Relaxed structures: P-4m2 InGaP2(100) [zincblende (110)] on Pm-3m SrTiO3(100)

2 cells of InGaP2(100) on 3 of SrTiO3(100), with [010] along [010]; the film is strained by +2.5% and −2.1% in the plane and −0.5% along its normal. The learned potential PET-MAD placed the film on the substrate, for up to three pairs of terminations. DFT then relaxed up to 6 Å on each side of the interface, with the rest of the substrate held and the rest of the film rigid, and the same atoms of each slab alone.

The interface (12 Ga, 12 In, 45 O, 24 P, 15 Sr and 15 Ti atoms), relaxed in r2SCAN+rVV10:
123
Lattice="3.902 0 0 0 11.7059 0 0 0 56" pbc="T T F"
O 1.948 1.948 7.019
O 1.948 5.85 7.019
O 1.948 9.752 7.019
Sr 0.004 0.002 7.228
Sr 0.004 3.904 7.228
Sr 0.004 7.806 7.228
Ti 1.952 1.952 8.92
Ti 1.952 5.854 8.92
Ti 1.952 9.756 8.92
O 3.901 1.949 8.965
O 1.95 3.9 8.964
O 3.901 5.851 8.965
O 1.95 7.802 8.964
O 3.901 9.753 8.965
O 1.95 11.704 8.964
O 1.95 1.949 10.931
O 1.95 5.851 10.931
O 1.95 9.753 10.931
Sr 0.002 0.001 10.973
Sr 0.002 3.903 10.973
Sr 0.002 7.805 10.973
O 1.951 0 12.866
O 0 1.951 12.866
Ti 1.951 1.951 12.866
O 1.951 3.902 12.866
O 0 5.853 12.866
Ti 1.951 5.853 12.866
O 1.951 7.804 12.866
O 0 9.755 12.866
Ti 1.951 9.755 12.866
Sr 0 0 14.817
O 1.951 1.951 14.817
Sr 0 3.902 14.817
O 1.951 5.853 14.817
Sr 0 7.804 14.817
O 1.951 9.755 14.817
O 1.951 0 16.768
O 0 1.951 16.768
Ti 1.951 1.951 16.768
O 1.951 3.902 16.768
O 0 5.853 16.768
Ti 1.951 5.853 16.768
O 1.951 7.804 16.768
O 0 9.755 16.768
Ti 1.951 9.755 16.768
Sr 0 0 18.719
O 1.951 1.951 18.719
Sr 0 3.902 18.719
O 1.951 5.853 18.719
Sr 0 7.804 18.719
O 1.951 9.755 18.719
Ti 1.939 5.878 20.629
O 1.962 11.703 20.595
Ti 1.929 1.949 20.668
O 0.009 1.954 20.669
O 1.957 3.889 20.668
O 0.004 5.843 20.67
O 1.956 7.791 20.703
O 0.008 9.742 20.666
Ti 1.936 9.815 20.681
O 1.97 1.838 22.613
Sr 3.879 3.839 22.589
O 1.954 5.763 22.615
Sr 3.891 7.952 22.614
O 1.966 9.879 22.629
Sr 3.87 0.03 22.749
O 1.957 7.726 24.249
O 1.945 3.921 24.384
Ti 1.948 5.93 24.413
O 0.024 1.924 24.492
O 0.033 9.721 24.519
Ti 1.876 2.113 24.561
Ti 1.864 9.829 24.606
O 1.969 11.646 24.849
O 0.002 5.92 24.932
In 0.011 6.919 26.941
P 1.963 8.465 26.941
In 0.027 0.746 27.094
P 1.981 2.256 27.099
P 0.014 5.104 28.764
Ga 1.965 3.744 28.902
Ga 1.964 9.479 29.032
P 0.014 10.805 28.973
In 0.014 0.8 30.878
P 1.965 2.418 30.894
In 0.016 6.575 30.857
P 1.967 8.165 30.969
Ga 1.965 3.711 32.879
P 0.015 5.057 32.88
Ga 1.965 9.564 32.879
P 0.015 10.91 32.88
In 0.014 0.781 34.862
P 1.966 2.387 34.862
In 0.014 6.633 34.862
P 1.966 8.24 34.862
Ga 1.965 3.711 36.844
P 0.015 5.057 36.845
Ga 1.965 9.564 36.844
P 0.015 10.91 36.845
In 0.014 0.781 38.827
P 1.966 2.387 38.827
In 0.014 6.633 38.827
P 1.966 8.24 38.827
Ga 1.965 3.711 40.809
P 0.015 5.057 40.81
Ga 1.965 9.564 40.809
P 0.015 10.91 40.81
In 0.014 0.781 42.792
P 1.966 2.387 42.792
In 0.014 6.633 42.792
P 1.966 8.24 42.792
Ga 1.97 3.735 44.737
Ga 1.97 9.588 44.737
P 0.019 5.093 44.806
P 0.019 10.946 44.806
P 1.974 2.368 46.699
P 1.974 8.221 46.699
In 0.024 0.774 46.878
In 0.024 6.627 46.878
Ga 1.969 4.08 48.281
Ga 1.969 9.933 48.281
P 0.02 5.152 48.984
P 0.02 11.005 48.984

The strained slab of P-4m2 InGaP2(100) [zincblende (110)] alone (12 Ga, 12 In and 24 P atoms), relaxed in r2SCAN+rVV10:
48
Lattice="3.902 0 0 0 11.7059 0 0 0 35.84" pbc="T T F"
P 1.961 2.573 6.818
P 1.96 8.426 6.818
In 0.01 1.175 7.393
In 0.009 7.029 7.392
Ga 1.961 3.701 8.902
P 0.01 5.063 8.933
Ga 1.96 9.554 8.901
P 0.009 10.915 8.934
P 1.96 2.401 10.933
P 1.959 8.254 10.932
In 0.009 0.787 10.953
In 0.008 6.64 10.953
Ga 1.957 3.708 12.92
P 0.007 5.054 12.921
Ga 1.957 9.561 12.92
P 0.007 10.907 12.921
In 0.007 0.777 14.903
P 1.959 2.384 14.904
In 0.007 6.63 14.903
P 1.959 8.237 14.904
Ga 1.957 3.708 16.885
P 0.007 5.054 16.886
Ga 1.957 9.561 16.885
P 0.007 10.907 16.886
In 0.007 0.777 18.868
P 1.959 2.384 18.869
In 0.007 6.63 18.868
P 1.959 8.237 18.869
Ga 1.957 3.708 20.85
P 0.007 5.054 20.851
Ga 1.957 9.561 20.85
P 0.007 10.907 20.851
In 0.007 0.777 22.833
P 1.959 2.384 22.833
In 0.007 6.63 22.833
P 1.959 8.237 22.833
Ga 1.962 3.731 24.778
P 0.012 5.09 24.848
Ga 1.962 9.584 24.778
P 0.012 10.943 24.848
P 1.967 2.365 26.74
P 1.967 8.218 26.74
In 0.017 0.77 26.919
In 0.017 6.623 26.919
Ga 1.962 4.077 28.322
Ga 1.962 9.93 28.322
P 0.012 5.149 29.025
P 0.012 11.002 29.025

The interface (12 Ga, 12 In, 45 O, 24 P, 15 Sr and 15 Ti atoms), relaxed in r2SCAN+rVV10:
123
Lattice="3.902 0 0 0 11.7059 0 0 0 56" pbc="T T F"
O 1.989 0.034 6.897
O 0.046 1.979 6.903
O 1.989 3.936 6.897
O 0.046 5.881 6.903
O 1.989 7.838 6.897
O 0.046 9.783 6.903
Ti 1.89 1.905 6.991
Ti 1.89 5.807 6.991
Ti 1.89 9.709 6.991
Sr 3.867 3.886 8.731
Sr 3.867 7.788 8.731
Sr 3.867 11.69 8.731
O 1.97 1.957 8.831
O 1.97 5.859 8.831
O 1.97 9.761 8.831
O 1.979 0.001 10.782
Ti 1.908 1.948 10.799
O 0.022 1.952 10.781
O 1.979 3.902 10.782
Ti 1.908 5.85 10.799
O 0.022 5.854 10.781
O 1.979 7.804 10.782
O 0.022 9.755 10.781
Ti 1.908 9.752 10.799
Sr 0 0 12.721
O 1.951 1.951 12.721
Sr 0 3.902 12.721
O 1.951 5.853 12.721
Sr 0 7.804 12.721
O 1.951 9.755 12.721
O 1.951 0 14.672
O 0 1.951 14.672
Ti 1.951 1.951 14.672
O 1.951 3.902 14.672
O 0 5.853 14.672
Ti 1.951 5.853 14.672
O 1.951 7.804 14.672
O 0 9.755 14.672
Ti 1.951 9.755 14.672
Sr 0 0 16.623
O 1.951 1.951 16.623
Sr 0 3.902 16.623
O 1.951 5.853 16.623
Sr 0 7.804 16.623
O 1.951 9.755 16.623
O 1.951 0 18.574
O 0 1.951 18.574
Ti 1.951 1.951 18.574
O 1.951 3.902 18.574
O 0 5.853 18.574
Ti 1.951 5.853 18.574
O 1.951 7.804 18.574
O 0 9.755 18.574
Ti 1.951 9.755 18.574
Sr 3.901 0.061 20.501
O 1.952 1.869 20.498
Sr 3.901 3.909 20.473
O 1.952 5.908 20.473
Sr 0 7.745 20.498
O 1.951 9.779 20.601
O 1.952 3.903 22.328
O 0.001 1.94 22.43
O 0.001 5.864 22.406
Ti 1.95 2 22.526
Ti 1.95 5.855 22.499
O 1.953 7.823 22.496
Ti 1.949 9.735 22.49
O 0.001 9.747 22.633
O 1.952 11.669 22.622
Sr 0 3.946 24.229
Sr 3.901 0.096 24.25
O 1.952 5.769 24.323
O 1.952 2.125 24.376
Sr 0 7.729 24.36
O 1.952 9.504 24.771
In 1.953 9.953 26.886
P 0 5.537 27.009
P 0.002 11.477 27.152
In 1.951 4.131 27.574
P 1.951 8.179 28.843
Ga 0 6.829 29.022
P 1.952 2.233 29.144
Ga 0.001 0.875 29.158
In 1.951 9.658 30.947
P 0 5.512 31.032
In 1.951 3.903 31.081
P 0 11.267 31.105
Ga 3.901 0.949 33.022
P 1.951 2.296 33.022
Ga 3.901 6.802 33.022
P 1.951 8.149 33.022
In 1.95 3.872 35.004
P 0.001 5.478 35.005
In 1.95 9.725 35.004
P 0.001 11.331 35.005
Ga 3.901 0.949 36.986
P 1.951 2.296 36.987
Ga 3.901 6.802 36.986
P 1.951 8.149 36.987
In 1.95 3.872 38.969
P 0.001 5.478 38.97
In 1.95 9.725 38.969
P 0.001 11.331 38.97
Ga 3.901 0.949 40.951
P 1.951 2.296 40.952
Ga 3.901 6.802 40.951
P 1.951 8.149 40.952
In 1.95 3.872 42.934
P 0.001 5.478 42.934
In 1.95 9.725 42.934
P 0.001 11.331 42.934
Ga 0.004 0.973 44.88
P 1.956 2.331 44.949
Ga 0.004 6.826 44.88
P 1.956 8.184 44.949
P 0.008 5.46 46.841
P 0.008 11.312 46.841
In 1.961 3.865 47.02
In 1.961 9.718 47.02
Ga 0.004 1.319 48.423
Ga 0.004 7.172 48.423
P 1.956 2.391 49.126
P 1.956 8.244 49.126

The interface (12 Ga, 12 In, 45 O, 24 P, 15 Sr and 15 Ti atoms), relaxed in r2SCAN+rVV10:
123
Lattice="3.902 0 0 0 11.7059 0 0 0 56" pbc="T T F"
O 1.948 1.948 7.008
O 1.948 5.85 7.008
O 1.948 9.752 7.008
Sr 0.004 0.002 7.216
Sr 0.004 3.904 7.216
Sr 0.004 7.806 7.216
Ti 1.952 1.952 8.908
Ti 1.952 5.854 8.908
Ti 1.952 9.756 8.908
O 3.901 1.949 8.953
O 1.95 3.9 8.953
O 3.901 5.851 8.953
O 1.95 7.802 8.953
O 3.901 9.753 8.953
O 1.95 11.704 8.953
O 1.95 1.949 10.919
O 1.95 5.851 10.919
O 1.95 9.753 10.919
Sr 0.002 0.001 10.961
Sr 0.002 3.903 10.961
Sr 0.002 7.805 10.961
O 1.951 0 12.854
O 0 1.951 12.854
Ti 1.951 1.951 12.854
O 1.951 3.902 12.854
O 0 5.853 12.854
Ti 1.951 5.853 12.854
O 1.951 7.804 12.854
O 0 9.755 12.854
Ti 1.951 9.755 12.854
Sr 0 0 14.805
O 1.951 1.951 14.805
Sr 0 3.902 14.805
O 1.951 5.853 14.805
Sr 0 7.804 14.805
O 1.951 9.755 14.805
O 1.951 0 16.756
O 0 1.951 16.756
Ti 1.951 1.951 16.756
O 1.951 3.902 16.756
O 0 5.853 16.756
Ti 1.951 5.853 16.756
O 1.951 7.804 16.756
O 0 9.755 16.756
Ti 1.951 9.755 16.756
Sr 0 0 18.707
O 1.951 1.951 18.707
Sr 0 3.902 18.707
O 1.951 5.853 18.707
Sr 0 7.804 18.707
O 1.951 9.755 18.707
O 3.894 1.945 20.636
O 1.94 3.916 20.613
Ti 1.972 5.814 20.645
O 3.891 5.87 20.647
O 1.942 7.817 20.628
Ti 1.965 9.723 20.64
Ti 1.979 1.947 20.654
O 3.896 9.76 20.694
O 1.945 11.7 20.674
Sr 0.027 0.051 22.573
O 1.933 2.043 22.569
O 1.924 5.88 22.589
Sr 0.015 7.683 22.614
Sr 0.043 3.862 22.7
O 1.942 9.682 22.667
O 1.956 11.692 24.197
Ti 2.064 1.85 24.512
O 3.87 1.933 24.495
Ti 2.043 5.747 24.517
O 3.868 5.878 24.456
O 1.944 7.926 24.516
Ti 1.949 9.711 24.515
O 1.94 3.912 24.558
O 3.897 9.942 25.176
P 1.933 0.594 26.861
Ga 3.887 10.968 26.855
P 1.909 6.05 27.088
Ga 3.86 4.963 27.672
P 3.882 9.466 28.843
In 1.931 7.865 28.9
In 1.927 1.772 29.055
P 3.877 3.342 29.269
P 1.928 6.253 30.944
Ga 3.878 10.624 30.97
P 1.927 0.253 31.051
Ga 3.878 4.884 31.081
In 1.926 1.885 32.997
P 3.878 3.491 32.997
In 1.926 7.738 32.997
P 3.878 9.345 32.997
P 1.927 0.309 34.98
Ga 3.877 4.816 34.979
P 1.927 6.162 34.98
Ga 3.877 10.669 34.979
In 1.926 1.885 36.962
P 3.878 3.491 36.962
In 1.926 7.738 36.962
P 3.878 9.345 36.962
P 1.927 0.309 38.945
Ga 3.877 4.816 38.944
P 1.927 6.162 38.945
Ga 3.877 10.669 38.944
In 1.926 1.885 40.927
P 3.878 3.491 40.927
In 1.926 7.738 40.927
P 3.878 9.345 40.927
P 1.927 0.309 42.91
Ga 3.877 4.816 42.909
P 1.927 6.162 42.91
Ga 3.877 10.669 42.909
In 1.93 1.9 44.862
P 3.881 3.515 44.899
In 1.93 7.753 44.862
P 3.881 9.368 44.899
P 1.935 0.329 46.887
Ga 3.886 4.827 46.919
P 1.935 6.181 46.887
Ga 3.886 10.681 46.919
In 1.93 2.294 48.426
In 1.93 8.147 48.426
P 3.883 3.685 49.01
P 3.883 9.538 49.01

The strained slab of P-4m2 InGaP2(100) [zincblende (110)] alone (12 Ga, 12 In and 24 P atoms), relaxed in r2SCAN+rVV10:
48
Lattice="3.902 0 0 0 11.7059 0 0 0 35.84" pbc="T T F"
P 1.923 0.397 6.803
P 1.924 6.251 6.804
Ga 3.875 5.19 7.527
Ga 3.874 11.043 7.527
In 1.924 1.862 8.911
In 1.925 7.715 8.912
P 3.875 3.459 9.096
P 3.875 9.312 9.096
P 1.923 0.334 10.987
P 1.923 6.187 10.987
Ga 3.874 4.826 11.061
Ga 3.874 10.679 11.061
In 1.921 1.877 13.009
P 3.873 3.483 13.009
In 1.921 7.73 13.009
P 3.873 9.336 13.009
P 1.921 0.301 14.992
Ga 3.871 4.808 14.991
P 1.921 6.154 14.992
Ga 3.871 10.661 14.991
In 1.921 1.877 16.974
P 3.873 3.483 16.974
In 1.921 7.73 16.974
P 3.873 9.336 16.974
P 1.921 0.301 18.957
Ga 3.871 4.808 18.956
P 1.921 6.154 18.957
Ga 3.871 10.661 18.956
In 1.921 1.877 20.939
P 3.873 3.483 20.939
In 1.921 7.73 20.939
P 3.873 9.336 20.939
P 1.921 0.301 22.922
Ga 3.871 4.808 22.921
P 1.921 6.154 22.922
Ga 3.871 10.661 22.921
In 1.925 1.892 24.874
P 3.876 3.507 24.911
In 1.925 7.745 24.874
P 3.876 9.36 24.911
P 1.929 0.321 26.898
Ga 3.881 4.819 26.93
P 1.929 6.173 26.898
Ga 3.881 10.672 26.93
In 1.925 2.286 28.438
In 1.925 8.139 28.438
P 3.877 3.677 29.022
P 3.877 9.53 29.022
